Relaxed structures from a DFT study of these cases:
- HfCl4 adsorbed on a full inhibitor layer of acetic acid (bound by AcOH → C2H3O2* + ½ H2; 7.6 per nm²) on bare Ru(0001)
- the reaction [C2H3O2]* + HfCl4 → Cl* + [C2H3O2]HfCl3* at a full inhibitor layer of acetic acid (bound by AcOH → C2H3O2* + ½ H2; 7.6 per nm²) on bare Ru(0001)
- the reaction HfCl4 → HfCl3* + Cl* at a full inhibitor layer of acetic acid (bound by AcOH → C2H3O2* + ½ H2; 7.6 per nm²) on bare Ru(0001)
- HfCl4 adsorbed on a full inhibitor layer of acetic acid (bound by AcOH → C2H3O2* + ½ H2; 7.6 per nm²), less one molecule per cell, on bare Ru(0001)
- the reaction [C2H3O2]* + HfCl4 → Cl* + [C2H3O2]HfCl3* at a full inhibitor layer of acetic acid (bound by AcOH → C2H3O2* + ½ H2; 7.6 per nm²), less one molecule per cell, on bare Ru(0001)
- the reaction HfCl4 → HfCl3* + Cl* at a full inhibitor layer of acetic acid (bound by AcOH → C2H3O2* + ½ H2; 7.6 per nm²), less one molecule per cell, on bare Ru(0001)

They can include metastable forms and reference structures, such as a clean host or a free molecule. Learned potentials proposed many of the starting structures, and made any amorphous part.

A slab (C24Cl4H36HfO24Ru100), relaxed in r2SCAN+rVV10 with the first 50 atoms held:
189
Lattice="13.485 0 0 -6.7425 11.6784 0 0 0 30" pbc="T T F"
Ru 0 1.557 6
Ru 2.697 1.557 6
Ru 5.394 1.557 6
Ru 8.091 1.557 6
Ru 10.788 1.557 6
Ru -1.349 3.893 6
Ru 1.348 3.893 6
Ru 4.045 3.893 6
Ru 6.742 3.893 6
Ru 9.439 3.893 6
Ru -2.697 6.229 6
Ru 0 6.229 6
Ru 2.697 6.229 6
Ru 5.394 6.229 6
Ru 8.091 6.229 6
Ru -4.046 8.564 6
Ru -1.349 8.564 6
Ru 1.348 8.564 6
Ru 4.045 8.564 6
Ru 6.742 8.564 6
Ru -5.394 10.9 6
Ru -2.697 10.9 6
Ru 0 10.9 6
Ru 2.697 10.9 6
Ru 5.394 10.9 6
Ru 1.348 0.779 8.126
Ru 4.045 0.779 8.126
Ru 6.742 0.779 8.126
Ru 9.439 0.779 8.126
Ru 12.136 0.779 8.126
Ru 0 3.114 8.126
Ru 2.697 3.114 8.126
Ru 5.394 3.114 8.126
Ru 8.091 3.114 8.126
Ru 10.788 3.114 8.126
Ru -1.349 5.45 8.126
Ru 1.348 5.45 8.126
Ru 4.045 5.45 8.126
Ru 6.742 5.45 8.126
Ru 9.439 5.45 8.126
Ru -2.697 7.786 8.126
Ru 0 7.786 8.126
Ru 2.697 7.786 8.126
Ru 5.394 7.786 8.126
Ru 8.091 7.786 8.126
Ru -4.046 10.121 8.126
Ru -1.349 10.121 8.126
Ru 1.348 10.121 8.126
Ru 4.045 10.121 8.126
Ru 6.742 10.121 8.126
Ru 0.003 1.562 10.249
Ru 4.05 3.888 10.247
Ru 2.688 6.224 10.241
Ru 5.389 6.223 10.247
Ru 1.35 8.567 10.249
Ru 4.045 8.57 10.243
Ru 2.701 1.552 10.255
Ru 5.4 1.555 10.259
Ru 8.09 1.557 10.256
Ru 10.793 1.561 10.26
Ru -1.348 3.892 10.257
Ru 1.351 3.895 10.253
Ru 6.747 3.894 10.261
Ru 9.442 3.888 10.267
Ru -2.705 6.229 10.251
Ru -0.004 6.23 10.25
Ru 8.091 6.222 10.254
Ru -4.044 8.559 10.254
Ru -1.351 8.567 10.256
Ru 6.748 8.566 10.251
Ru -5.402 10.895 10.259
Ru -2.696 10.898 10.26
Ru -0.005 10.898 10.259
Ru 2.696 10.904 10.256
Ru 5.399 10.907 10.251
Ru 5.392 7.782 12.234
Ru 1.353 0.75 12.286
Ru 4.074 0.792 12.297
Ru 6.776 0.751 12.299
Ru 9.485 0.796 12.303
Ru 12.143 0.779 12.291
Ru 0.038 3.113 12.295
Ru 2.68 3.119 12.288
Ru 5.395 3.09 12.295
Ru 8.098 3.122 12.302
Ru 10.823 3.14 12.31
Ru -1.37 5.447 12.282
Ru 4.038 5.445 12.269
Ru 9.4 5.442 12.308
Ru 1.335 5.48 12.29
Ru 6.684 5.472 12.307
Ru -2.694 7.796 12.297
Ru 0.022 7.775 12.284
Ru 2.732 7.802 12.276
Ru 8.082 7.785 12.283
Ru -4.064 10.144 12.299
Ru -1.367 10.095 12.307
Ru 1.338 10.134 12.293
Ru 4.046 10.103 12.281
Ru 6.726 10.077 12.304
O 1.401 0.58 14.342
O 12.013 0.755 14.339
O -1.452 5.337 14.336
O 4.105 5.454 14.315
O 0.179 7.642 14.338
O 7.948 7.852 14.334
O -2.63 7.953 14.348
O 6.958 0.57 14.356
O 9.768 0.846 14.37
O 4.228 0.939 14.365
O 5.34 2.887 14.359
O 0.265 3.103 14.359
O 2.506 3.143 14.354
O 8.132 3.305 14.353
O 11.012 3.343 14.397
O 9.142 5.315 14.37
O 6.338 5.603 14.418
O 1.296 5.698 14.356
O 2.996 7.924 14.353
O 6.656 9.689 14.389
O -1.481 9.886 14.371
O 4.021 9.911 14.355
O 1.282 10.277 14.363
O -4.166 10.356 14.385
C 10.901 0.823 14.927
C 4.847 1.879 14.933
C 1.387 3.109 14.932
C -1.938 4.347 14.943
C 8.562 4.341 14.929
C 5.194 5.479 14.942
C 0.793 6.706 14.915
C 7.274 8.727 14.933
C -2.074 8.922 14.931
C 3.551 8.898 14.931
C -4.743 11.329 14.942
C 0.791 11.288 14.936
C 10.936 0.866 16.427
C 5.02 1.789 16.423
C 1.391 3.112 16.434
C -1.866 4.413 16.44
C 8.384 4.383 16.42
C 5.077 5.346 16.435
C 0.916 6.814 16.408
C 7.168 8.565 16.424
C 3.698 8.808 16.426
C -2.096 8.912 16.433
C 0.872 11.34 16.432
C -4.744 11.403 16.442
H 6.483 7.741 16.623
H 2.698 0.503 16.746
H 4.934 0.755 16.747
H 5.998 2.183 16.693
H 7.353 4.134 16.651
H 5.221 4.296 16.685
H -0.819 4.445 16.731
H 1.808 6.292 16.749
H 3.964 7.792 16.71
H 0.962 7.865 16.686
H 1.005 0.009 16.786
H 7.675 0.694 16.768
H 11.881 1.287 16.762
H 10.094 1.441 16.808
H 0.517 2.59 16.818
H 2.298 2.654 16.815
H 1.368 4.149 16.777
H -2.339 5.337 16.776
H 8.636 5.364 16.816
H 4.075 5.628 16.75
H -2.885 8.254 16.794
H 8.14 8.286 16.83
H -1.135 8.539 16.789
H 4.453 9.504 16.778
H -2.231 9.923 16.814
H 1.737 10.785 16.784
H -0.028 10.882 16.849
H 4.111 11.526 16.809
H 4.257 2.385 16.925
H 9.016 3.622 16.879
H 11.149 3.555 16.909
H 0.031 6.372 16.87
H 2.744 9.038 16.902
H 6.79 9.465 16.9
H -4.438 10.462 16.886
H 5.832 5.921 16.966
Cl 0.537 9.108 19.408
Cl 3.203 6.423 19.505
Cl -0.454 5.451 19.675
Hf 1.111 7.041 20.254
Cl 1.178 7.193 22.547

A slab (C24Cl4H36HfO24Ru100), relaxed in r2SCAN+rVV10 with the first 50 atoms held:
189
Lattice="13.485 0 0 -6.7425 11.6784 0 0 0 30" pbc="T T F"
Ru 0 1.557 6
Ru 2.697 1.557 6
Ru 5.394 1.557 6
Ru 8.091 1.557 6
Ru 10.788 1.557 6
Ru -1.349 3.893 6
Ru 1.348 3.893 6
Ru 4.045 3.893 6
Ru 6.742 3.893 6
Ru 9.439 3.893 6
Ru -2.697 6.229 6
Ru 0 6.229 6
Ru 2.697 6.229 6
Ru 5.394 6.229 6
Ru 8.091 6.229 6
Ru -4.046 8.564 6
Ru -1.349 8.564 6
Ru 1.348 8.564 6
Ru 4.045 8.564 6
Ru 6.742 8.564 6
Ru -5.394 10.9 6
Ru -2.697 10.9 6
Ru 0 10.9 6
Ru 2.697 10.9 6
Ru 5.394 10.9 6
Ru 1.348 0.779 8.126
Ru 4.045 0.779 8.126
Ru 6.742 0.779 8.126
Ru 9.439 0.779 8.126
Ru 12.136 0.779 8.126
Ru 0 3.114 8.126
Ru 2.697 3.114 8.126
Ru 5.394 3.114 8.126
Ru 8.091 3.114 8.126
Ru 10.788 3.114 8.126
Ru -1.349 5.45 8.126
Ru 1.348 5.45 8.126
Ru 4.045 5.45 8.126
Ru 6.742 5.45 8.126
Ru 9.439 5.45 8.126
Ru -2.697 7.786 8.126
Ru 0 7.786 8.126
Ru 2.697 7.786 8.126
Ru 5.394 7.786 8.126
Ru 8.091 7.786 8.126
Ru -4.046 10.121 8.126
Ru -1.349 10.121 8.126
Ru 1.348 10.121 8.126
Ru 4.045 10.121 8.126
Ru 6.742 10.121 8.126
Ru -0.001 1.561 10.247
Ru 2.711 1.558 10.249
Ru 4.057 3.891 10.246
Ru -2.699 6.224 10.239
Ru -0.005 6.225 10.249
Ru 2.69 6.221 10.238
Ru 8.086 6.227 10.248
Ru -4.045 8.557 10.241
Ru 1.346 8.562 10.243
Ru -5.395 10.896 10.243
Ru 5.384 10.905 10.238
Ru 5.409 1.553 10.263
Ru 8.094 1.557 10.285
Ru 10.784 1.562 10.269
Ru -1.35 3.884 10.26
Ru 1.351 3.89 10.25
Ru 6.754 3.889 10.265
Ru 9.441 3.881 10.268
Ru 5.388 6.238 10.253
Ru -1.347 8.566 10.251
Ru 4.048 8.568 10.251
Ru 6.745 8.567 10.254
Ru -2.699 10.898 10.257
Ru -0.01 10.902 10.258
Ru 2.695 10.91 10.26
Ru 6.774 0.744 12.323
Ru 1.404 0.767 12.27
Ru 4.087 0.791 12.295
Ru 9.467 0.794 12.344
Ru 12.16 0.752 12.285
Ru 0.041 3.1 12.296
Ru 2.693 3.135 12.285
Ru 5.405 3.083 12.293
Ru 8.107 3.141 12.331
Ru 10.824 3.118 12.321
Ru -1.37 5.428 12.281
Ru 1.332 5.47 12.287
Ru 4.043 5.452 12.267
Ru 6.682 5.458 12.301
Ru 9.414 5.453 12.279
Ru -2.697 7.78 12.27
Ru 0.013 7.759 12.286
Ru 2.716 7.782 12.271
Ru 5.427 7.818 12.296
Ru 8.081 7.79 12.28
Ru -4.081 10.126 12.284
Ru -1.388 10.085 12.307
Ru 1.317 10.12 12.269
Ru 4.003 10.099 12.292
Ru 6.697 10.172 12.275
O 1.731 0.683 14.328
O 2.528 3.196 14.348
O -1.457 5.269 14.335
O 4.108 5.45 14.302
O 9.215 5.426 14.323
O 1.256 5.659 14.348
O 0.114 7.588 14.348
O 2.863 7.845 14.337
O -2.68 7.873 14.301
O 7.938 7.88 14.333
O 3.737 9.894 14.348
O 1.146 10.145 14.314
Cl 5.99 11.325 14.343
O 6.913 0.474 14.428
O 4.289 0.916 14.371
O 5.367 2.878 14.357
O 0.289 3.035 14.36
O 11.02 3.263 14.41
O 8.157 3.452 14.407
O 6.342 5.44 14.391
O 5.701 8.023 14.386
O -1.583 9.83 14.388
O -4.256 10.264 14.36
O 9.786 0.798 14.571
C 4.86 1.881 14.938
C 1.415 3.082 14.927
C -1.924 4.272 14.943
C 8.568 4.527 14.927
C 5.197 5.405 14.924
C 0.736 6.653 14.92
C 6.845 8.06 14.924
C -2.179 8.851 14.917
C 3.352 8.85 14.918
C 0.58 11.076 14.941
C -4.63 11.326 14.927
C 9.807 0.983 15.757
H 7.945 1.985 15.972
C 4.96 1.863 16.438
C 1.425 3.026 16.428
C -1.814 4.316 16.438
C 8.31 4.822 16.382
C 5.082 5.318 16.42
H 7.96 5.85 16.441
C 0.849 6.723 16.417
C 6.923 8.438 16.372
C -2.311 8.79 16.413
C 3.49 8.79 16.414
H 6.834 9.525 16.407
C 0.446 10.835 16.417
C -4.678 11.353 16.425
H 0.001 9.853 16.549
O 10.801 0.475 16.554
C 8.819 1.75 16.566
H 1.1 0.071 16.737
H 5.963 2.164 16.737
H -0.764 4.235 16.707
H 4.033 5.362 16.703
H 1.791 6.283 16.737
H 0.791 7.757 16.747
H 3.737 7.777 16.725
H -3.27 8.335 16.655
H 4.282 9.475 16.718
H 2.833 0.349 16.797
H 4.741 0.873 16.828
H 0.529 2.53 16.797
H 2.305 2.498 16.779
H 1.462 4.046 16.818
H 7.571 4.151 16.805
H 5.506 4.376 16.756
H -2.184 5.275 16.803
H -1.525 8.142 16.807
H 7.883 8.154 16.799
H -4.524 10.366 16.847
H 4.259 2.583 16.859
H 9.304 2.675 16.872
H 11.138 3.495 16.906
H 5.64 6.116 16.905
H 0.026 6.171 16.871
H 2.554 9.073 16.892
H -2.226 9.775 16.863
H 1.434 10.801 16.873
H -0.152 11.589 16.915
H 9.231 4.76 16.959
H 6.102 8.03 16.955
H 8.556 1.201 17.474
Hf 11.139 0.228 18.43
Cl 6.309 10.688 18.896
Cl 11.387 2.299 19.43
Cl 2.605 10.86 19.464

A slab (C24Cl4H36HfO24Ru100), relaxed in r2SCAN+rVV10 with the first 50 atoms held:
189
Lattice="13.485 0 0 -6.7425 11.6784 0 0 0 30" pbc="T T F"
Ru 0 1.557 6
Ru 2.697 1.557 6
Ru 5.394 1.557 6
Ru 8.091 1.557 6
Ru 10.788 1.557 6
Ru -1.349 3.893 6
Ru 1.348 3.893 6
Ru 4.045 3.893 6
Ru 6.742 3.893 6
Ru 9.439 3.893 6
Ru -2.697 6.229 6
Ru 0 6.229 6
Ru 2.697 6.229 6
Ru 5.394 6.229 6
Ru 8.091 6.229 6
Ru -4.046 8.564 6
Ru -1.349 8.564 6
Ru 1.348 8.564 6
Ru 4.045 8.564 6
Ru 6.742 8.564 6
Ru -5.394 10.9 6
Ru -2.697 10.9 6
Ru 0 10.9 6
Ru 2.697 10.9 6
Ru 5.394 10.9 6
Ru 1.348 0.779 8.126
Ru 4.045 0.779 8.126
Ru 6.742 0.779 8.126
Ru 9.439 0.779 8.126
Ru 12.136 0.779 8.126
Ru 0 3.114 8.126
Ru 2.697 3.114 8.126
Ru 5.394 3.114 8.126
Ru 8.091 3.114 8.126
Ru 10.788 3.114 8.126
Ru -1.349 5.45 8.126
Ru 1.348 5.45 8.126
Ru 4.045 5.45 8.126
Ru 6.742 5.45 8.126
Ru 9.439 5.45 8.126
Ru -2.697 7.786 8.126
Ru 0 7.786 8.126
Ru 2.697 7.786 8.126
Ru 5.394 7.786 8.126
Ru 8.091 7.786 8.126
Ru -4.046 10.121 8.126
Ru -1.349 10.121 8.126
Ru 1.348 10.121 8.126
Ru 4.045 10.121 8.126
Ru 6.742 10.121 8.126
Ru 0.004 1.565 10.247
Ru 2.689 6.224 10.248
Ru 5.384 6.224 10.249
Ru 4.042 8.565 10.246
Ru 6.748 8.562 10.227
Ru -5.396 10.904 10.246
Ru 5.394 10.909 10.244
Ru 2.702 1.554 10.257
Ru 5.398 1.553 10.262
Ru 8.089 1.556 10.258
Ru 10.79 1.562 10.26
Ru -1.348 3.893 10.258
Ru 1.35 3.898 10.255
Ru 4.05 3.89 10.251
Ru 6.747 3.89 10.258
Ru 9.44 3.889 10.268
Ru -2.702 6.227 10.251
Ru -0.003 6.229 10.254
Ru 8.093 6.222 10.257
Ru -4.041 8.555 10.251
Ru -1.35 8.566 10.259
Ru 1.35 8.567 10.253
Ru -2.694 10.899 10.257
Ru -0.004 10.898 10.262
Ru 2.694 10.904 10.257
Ru 5.427 7.803 12.249
Ru 1.35 0.747 12.286
Ru 4.066 0.786 12.307
Ru 6.772 0.751 12.303
Ru 9.483 0.794 12.308
Ru 12.14 0.779 12.284
Ru 0.037 3.112 12.295
Ru 2.679 3.123 12.289
Ru 5.392 3.084 12.298
Ru 8.101 3.123 12.304
Ru 10.82 3.14 12.311
Ru -1.369 5.445 12.285
Ru 4.043 5.447 12.282
Ru 9.399 5.448 12.313
Ru 1.337 5.481 12.301
Ru 6.688 5.456 12.3
Ru -2.701 7.79 12.297
Ru 0.024 7.775 12.29
Ru 2.732 7.805 12.287
Ru 8.068 7.795 12.273
Ru -4.07 10.134 12.282
Ru -1.372 10.092 12.31
Ru 1.337 10.135 12.299
Ru 4.047 10.106 12.282
Ru 6.731 10.085 12.257
O 12.011 0.737 14.332
O 8.153 3.303 14.349
O -1.45 5.331 14.338
O 4.153 5.49 14.331
O 0.166 7.637 14.345
O -2.665 7.94 14.35
Cl 6.757 8.539 14.251
O 1.325 0.494 14.354
O 6.927 0.564 14.36
O 9.765 0.839 14.379
O 4.183 0.935 14.384
O 5.311 2.879 14.354
O 0.257 3.072 14.36
O 2.496 3.129 14.354
O 11.016 3.337 14.404
O 9.132 5.33 14.383
O 6.391 5.516 14.386
O 1.295 5.7 14.371
O 2.978 7.953 14.359
O -1.523 9.877 14.375
O 4.054 9.914 14.36
O -4.256 10.259 14.357
O 1.263 10.277 14.37
C 10.9 0.798 14.925
C 4.768 1.904 14.941
C 1.379 3.05 14.932
C -1.915 4.332 14.946
C 8.563 4.342 14.935
C 5.255 5.513 14.939
C 0.777 6.702 14.931
C -2.123 8.917 14.934
C 3.568 8.904 14.938
C -4.906 11.174 14.927
C 0.724 11.263 14.942
C 10.96 0.798 16.425
C 4.841 1.923 16.441
C 1.401 2.919 16.428
C -1.795 4.382 16.443
C 8.392 4.363 16.426
C 5.199 5.582 16.437
C 0.87 6.813 16.425
C 3.761 8.815 16.425
C -2.187 8.934 16.435
C -5.122 11.039 16.408
C 0.7 11.279 16.442
H 11.883 1.278 16.745
H 5.884 2.043 16.736
H 2.125 2.157 16.706
H 7.478 3.833 16.681
H -0.747 4.527 16.697
H 1.111 7.843 16.687
H 4.811 8.997 16.662
H -5.128 9.981 16.667
H -6.061 11.517 16.688
H 7.852 0.546 16.8
H 0.42 2.649 16.808
H 4.279 2.779 16.816
H -2.355 5.243 16.812
H 8.366 5.386 16.799
H 4.164 5.65 16.764
H 1.628 6.139 16.817
H 5.77 6.44 16.793
H 3.47 7.839 16.798
H -2.909 8.199 16.786
H -1.198 8.7 16.832
H -2.461 9.933 16.775
H -0.337 11.208 16.773
H 4.226 11.436 16.759
H 4.443 1.002 16.865
H 10.093 1.3 16.852
H 11.327 3.471 16.909
H 9.222 3.828 16.887
H 1.723 3.865 16.868
H 5.65 4.685 16.858
H -0.099 6.571 16.863
H 3.164 9.582 16.921
H 1.264 10.445 16.852
H -4.303 11.53 16.94
O 6.738 8.252 18.231
C 7.066 9.192 18.89
H -4.38 8.658 19.174
O 6.186 10.206 19.161
H -4.714 10.41 19.29
Cl -0.853 1.95 19.534
C -5.081 9.41 19.523
Cl 2.873 11.211 19.616
Hf 5.128 11.506 20.059
H -5.186 9.343 20.609
Cl 5.497 11.144 22.309

A slab (C22Cl4H33HfO22Ru100), relaxed in r2SCAN+rVV10 with the first 50 atoms held:
182
Lattice="13.485 0 0 -6.7425 11.6784 0 0 0 30" pbc="T T F"
Ru 0 1.557 6
Ru 2.697 1.557 6
Ru 5.394 1.557 6
Ru 8.091 1.557 6
Ru 10.788 1.557 6
Ru -1.349 3.893 6
Ru 1.348 3.893 6
Ru 4.045 3.893 6
Ru 6.742 3.893 6
Ru 9.439 3.893 6
Ru -2.697 6.229 6
Ru 0 6.229 6
Ru 2.697 6.229 6
Ru 5.394 6.229 6
Ru 8.091 6.229 6
Ru -4.046 8.564 6
Ru -1.349 8.564 6
Ru 1.348 8.564 6
Ru 4.045 8.564 6
Ru 6.742 8.564 6
Ru -5.394 10.9 6
Ru -2.697 10.9 6
Ru 0 10.9 6
Ru 2.697 10.9 6
Ru 5.394 10.9 6
Ru 1.348 0.779 8.126
Ru 4.045 0.779 8.126
Ru 6.742 0.779 8.126
Ru 9.439 0.779 8.126
Ru 12.136 0.779 8.126
Ru 0 3.114 8.126
Ru 2.697 3.114 8.126
Ru 5.394 3.114 8.126
Ru 8.091 3.114 8.126
Ru 10.788 3.114 8.126
Ru -1.349 5.45 8.126
Ru 1.348 5.45 8.126
Ru 4.045 5.45 8.126
Ru 6.742 5.45 8.126
Ru 9.439 5.45 8.126
Ru -2.697 7.786 8.126
Ru 0 7.786 8.126
Ru 2.697 7.786 8.126
Ru 5.394 7.786 8.126
Ru 8.091 7.786 8.126
Ru -4.046 10.121 8.126
Ru -1.349 10.121 8.126
Ru 1.348 10.121 8.126
Ru 4.045 10.121 8.126
Ru 6.742 10.121 8.126
Ru 0.002 1.562 10.241
Ru -1.353 3.894 10.249
Ru 9.435 3.89 10.246
Ru -2.699 6.232 10.248
Ru 6.747 8.556 10.237
Ru -5.398 10.899 10.245
Ru -2.697 10.9 10.245
Ru 5.389 10.903 10.247
Ru 2.697 1.559 10.26
Ru 5.397 1.565 10.26
Ru 8.095 1.562 10.259
Ru 10.787 1.56 10.256
Ru 1.349 3.899 10.256
Ru 4.046 3.891 10.267
Ru 6.735 3.893 10.263
Ru 0 6.231 10.257
Ru 2.699 6.221 10.26
Ru 5.394 6.224 10.27
Ru 8.091 6.222 10.255
Ru -4.036 8.552 10.253
Ru -1.35 8.563 10.255
Ru 1.356 8.566 10.258
Ru 4.051 8.555 10.261
Ru 0.002 10.901 10.251
Ru 2.699 10.901 10.265
Ru 1.345 0.733 12.287
Ru 4.063 0.79 12.293
Ru 6.772 0.76 12.285
Ru 9.487 0.791 12.315
Ru 12.132 0.777 12.276
Ru 0.005 3.111 12.275
Ru 2.646 3.107 12.312
Ru 5.377 3.097 12.318
Ru 8.077 3.149 12.301
Ru 10.782 3.152 12.293
Ru -1.383 5.447 12.286
Ru 4.056 5.443 12.314
Ru 6.754 5.439 12.307
Ru 1.327 5.475 12.303
Ru 9.425 5.476 12.257
Ru -2.694 7.798 12.32
Ru 0.026 7.777 12.292
Ru 2.729 7.797 12.295
Ru 5.444 7.786 12.284
Ru 8.094 7.775 12.281
Ru -4.065 10.133 12.271
Ru -1.366 10.108 12.278
Ru 1.331 10.143 12.306
Ru 4.053 10.085 12.3
Ru 6.731 10.098 12.252
O 6.922 0.627 14.326
O 12.012 0.727 14.315
O 0.102 3.042 14.317
O 8.075 3.25 14.348
O 3.864 5.26 14.35
O 0.133 7.623 14.346
Cl 6.909 8.374 14.345
O -1.468 9.963 14.306
O -4.212 10.234 14.324
O 1.3 0.418 14.354
O 9.772 0.812 14.394
O 4.167 0.923 14.351
O 5.263 2.883 14.387
O 2.338 3 14.402
O 10.812 3.382 14.37
O -1.602 5.346 14.353
O 1.175 5.642 14.376
O 2.883 7.94 14.355
O -2.579 8.014 14.384
O 4.038 9.855 14.387
O 1.247 10.338 14.388
C 10.912 0.748 14.934
C 4.738 1.88 14.944
C 1.197 2.908 14.929
C -2.11 4.353 14.947
C 0.603 6.614 14.94
C -1.994 8.991 14.924
C -4.841 11.146 14.929
C 0.743 11.356 14.938
C 3.39 8.932 14.954
O 7.255 5.172 15.144
C 7.818 4.02 15.287
C 4.124 5.655 15.483
O 5.002 6.566 15.734
H 2.602 4.47 16.328
C 11.028 0.704 16.428
C 4.777 1.818 16.441
C 1.075 2.613 16.398
C -2.032 4.345 16.442
C 0.444 6.583 16.43
C 3.184 8.981 16.435
C -1.854 9.065 16.414
C -4.886 11.06 16.422
C 0.772 11.477 16.432
H 0.23 1.943 16.538
H 8.838 2.649 16.525
Hf 6.821 6.799 16.54
C 8.216 3.531 16.647
H 2.109 9.008 16.604
H -0.79 9.102 16.641
H 7.579 0.848 16.705
H -0.992 4.212 16.726
C 3.431 5.072 16.664
H -0.606 6.729 16.667
H -4.719 10.034 16.743
H 4.908 11.53 16.705
H 2.645 0.015 16.831
H 4.813 0.783 16.772
H 11.545 1.604 16.759
H 1.976 2.153 16.785
H 3.873 2.279 16.837
H 5.628 2.369 16.829
H -2.374 5.3 16.834
H 0.789 5.643 16.844
H -2.311 9.991 16.765
H -0.159 11.08 16.835
H -5.844 11.411 16.795
H 10.06 0.643 16.915
H 10.861 3.542 16.862
Cl 9.162 6.942 16.904
H 1.008 7.397 16.884
H 3.589 8.086 16.899
H -2.315 8.225 16.914
H 3.656 9.849 16.879
H 1.598 10.924 16.861
H 0.886 3.527 16.963
H 7.33 3.293 17.233
H 8.742 4.31 17.197
H 4.148 4.468 17.22
H 3.109 5.865 17.339
Cl 6.299 8.858 17.629
Cl 6.305 5.487 18.442

A slab (C22Cl4H33HfO22Ru100), relaxed in r2SCAN+rVV10 with the first 50 atoms held:
182
Lattice="13.485 0 0 -6.7425 11.6784 0 0 0 30" pbc="T T F"
Ru 0 1.557 6
Ru 2.697 1.557 6
Ru 5.394 1.557 6
Ru 8.091 1.557 6
Ru 10.788 1.557 6
Ru -1.349 3.893 6
Ru 1.348 3.893 6
Ru 4.045 3.893 6
Ru 6.742 3.893 6
Ru 9.439 3.893 6
Ru -2.697 6.229 6
Ru 0 6.229 6
Ru 2.697 6.229 6
Ru 5.394 6.229 6
Ru 8.091 6.229 6
Ru -4.046 8.564 6
Ru -1.349 8.564 6
Ru 1.348 8.564 6
Ru 4.045 8.564 6
Ru 6.742 8.564 6
Ru -5.394 10.9 6
Ru -2.697 10.9 6
Ru 0 10.9 6
Ru 2.697 10.9 6
Ru 5.394 10.9 6
Ru 1.348 0.779 8.126
Ru 4.045 0.779 8.126
Ru 6.742 0.779 8.126
Ru 9.439 0.779 8.126
Ru 12.136 0.779 8.126
Ru 0 3.114 8.126
Ru 2.697 3.114 8.126
Ru 5.394 3.114 8.126
Ru 8.091 3.114 8.126
Ru 10.788 3.114 8.126
Ru -1.349 5.45 8.126
Ru 1.348 5.45 8.126
Ru 4.045 5.45 8.126
Ru 6.742 5.45 8.126
Ru 9.439 5.45 8.126
Ru -2.697 7.786 8.126
Ru 0 7.786 8.126
Ru 2.697 7.786 8.126
Ru 5.394 7.786 8.126
Ru 8.091 7.786 8.126
Ru -4.046 10.121 8.126
Ru -1.349 10.121 8.126
Ru 1.348 10.121 8.126
Ru 4.045 10.121 8.126
Ru 6.742 10.121 8.126
Ru 0.001 1.566 10.241
Ru 9.437 3.891 10.244
Ru -2.699 6.231 10.249
Ru 6.747 8.555 10.238
Ru -5.398 10.899 10.243
Ru -2.698 10.901 10.244
Ru 5.393 10.905 10.244
Ru 2.699 1.56 10.257
Ru 5.399 1.564 10.263
Ru 8.093 1.56 10.259
Ru 10.787 1.559 10.255
Ru -1.352 3.895 10.251
Ru 1.348 3.901 10.259
Ru 4.049 3.892 10.267
Ru 6.736 3.894 10.26
Ru 0 6.229 10.259
Ru 2.698 6.22 10.267
Ru 5.393 6.224 10.272
Ru 8.091 6.221 10.256
Ru -4.037 8.552 10.254
Ru -1.352 8.563 10.252
Ru 1.357 8.563 10.254
Ru 4.052 8.552 10.261
Ru 0.002 10.903 10.25
Ru 2.699 10.902 10.258
Ru 1.344 0.741 12.277
Ru 4.063 0.79 12.294
Ru 6.774 0.756 12.297
Ru 9.487 0.785 12.315
Ru 12.133 0.778 12.277
Ru 0.008 3.113 12.284
Ru 2.65 3.114 12.305
Ru 5.379 3.096 12.317
Ru 8.079 3.142 12.293
Ru 10.781 3.15 12.289
Ru -1.387 5.447 12.294
Ru 4.058 5.446 12.325
Ru 6.755 5.436 12.306
Ru 1.323 5.48 12.315
Ru 9.424 5.474 12.259
Ru -2.698 7.799 12.318
Ru 0.02 7.782 12.282
Ru 2.729 7.799 12.301
Ru 5.446 7.785 12.288
Ru 8.094 7.774 12.285
Ru -4.07 10.137 12.269
Ru -1.37 10.107 12.276
Ru 1.335 10.138 12.291
Ru 4.055 10.087 12.284
Ru 6.73 10.101 12.251
O 1.29 0.455 14.334
O 12.013 0.731 14.317
O 0.135 3.049 14.336
O 8.082 3.175 14.326
O 0.097 7.655 14.323
O 4.075 9.861 14.349
O -1.496 9.967 14.303
O -4.248 10.254 14.325
O 6.916 0.574 14.356
O 9.77 0.785 14.396
O 4.15 0.927 14.359
O 5.26 2.88 14.378
O 2.372 3.043 14.383
O 10.81 3.362 14.355
O -1.623 5.334 14.37
O 3.884 5.318 14.379
O 1.145 5.678 14.4
O -2.628 8.033 14.382
O 2.884 7.967 14.373
Cl 6.942 8.316 14.384
O 1.243 10.284 14.354
C 10.91 0.734 14.934
C 4.704 1.898 14.944
C 1.242 2.942 14.931
C -2.115 4.326 14.948
C 0.55 6.651 14.937
C 3.432 8.95 14.947
C -2.086 9.034 14.924
C -4.891 11.164 14.917
C 0.678 11.252 14.934
O 7.196 5.047 15.161
C 7.76 3.894 15.285
C 4.101 5.75 15.508
O 5.03 6.605 15.782
H 2.484 4.67 16.332
C 11.024 0.676 16.429
C 4.734 1.885 16.442
C 1.177 2.668 16.407
C -2.016 4.236 16.439
C 0.316 6.659 16.419
C 3.361 9.049 16.433
C -2.098 9.185 16.413
C -5.038 11.055 16.4
C 0.587 11.219 16.43
H 8.668 2.429 16.494
H 0.437 1.888 16.576
C 8.076 3.329 16.635
Hf 6.877 6.667 16.556
H -0.742 6.85 16.583
H -1.097 3.7 16.666
C 3.292 5.295 16.672
H 2.955 10.02 16.701
H -4.763 10.063 16.74
H -2.395 10.206 16.651
H -6.072 11.258 16.676
H -0.445 11.39 16.723
H 4.859 11.47 16.703
H 4.15 1.059 16.841
H 11.572 1.552 16.772
H 5.767 1.772 16.762
H 2.144 2.358 16.789
H 4.371 2.833 16.831
H 10.638 3.667 16.841
Cl 9.242 6.617 16.813
H -1.085 9.042 16.784
H 0.919 10.263 16.822
H 2.334 0.119 16.889
H 7.934 0.345 16.851
H 10.052 0.646 16.914
H 0.864 3.56 16.949
H -1.982 5.217 16.897
H 0.6 5.723 16.885
H 0.872 7.48 16.872
H 2.746 8.259 16.853
H -2.769 8.478 16.886
H 4.364 8.985 16.851
H 7.153 3.104 17.165
H 8.604 4.059 17.246
H 2.919 6.165 17.209
H 3.943 4.771 17.373
Cl 6.582 8.685 17.813
Cl 6.28 5.326 18.415
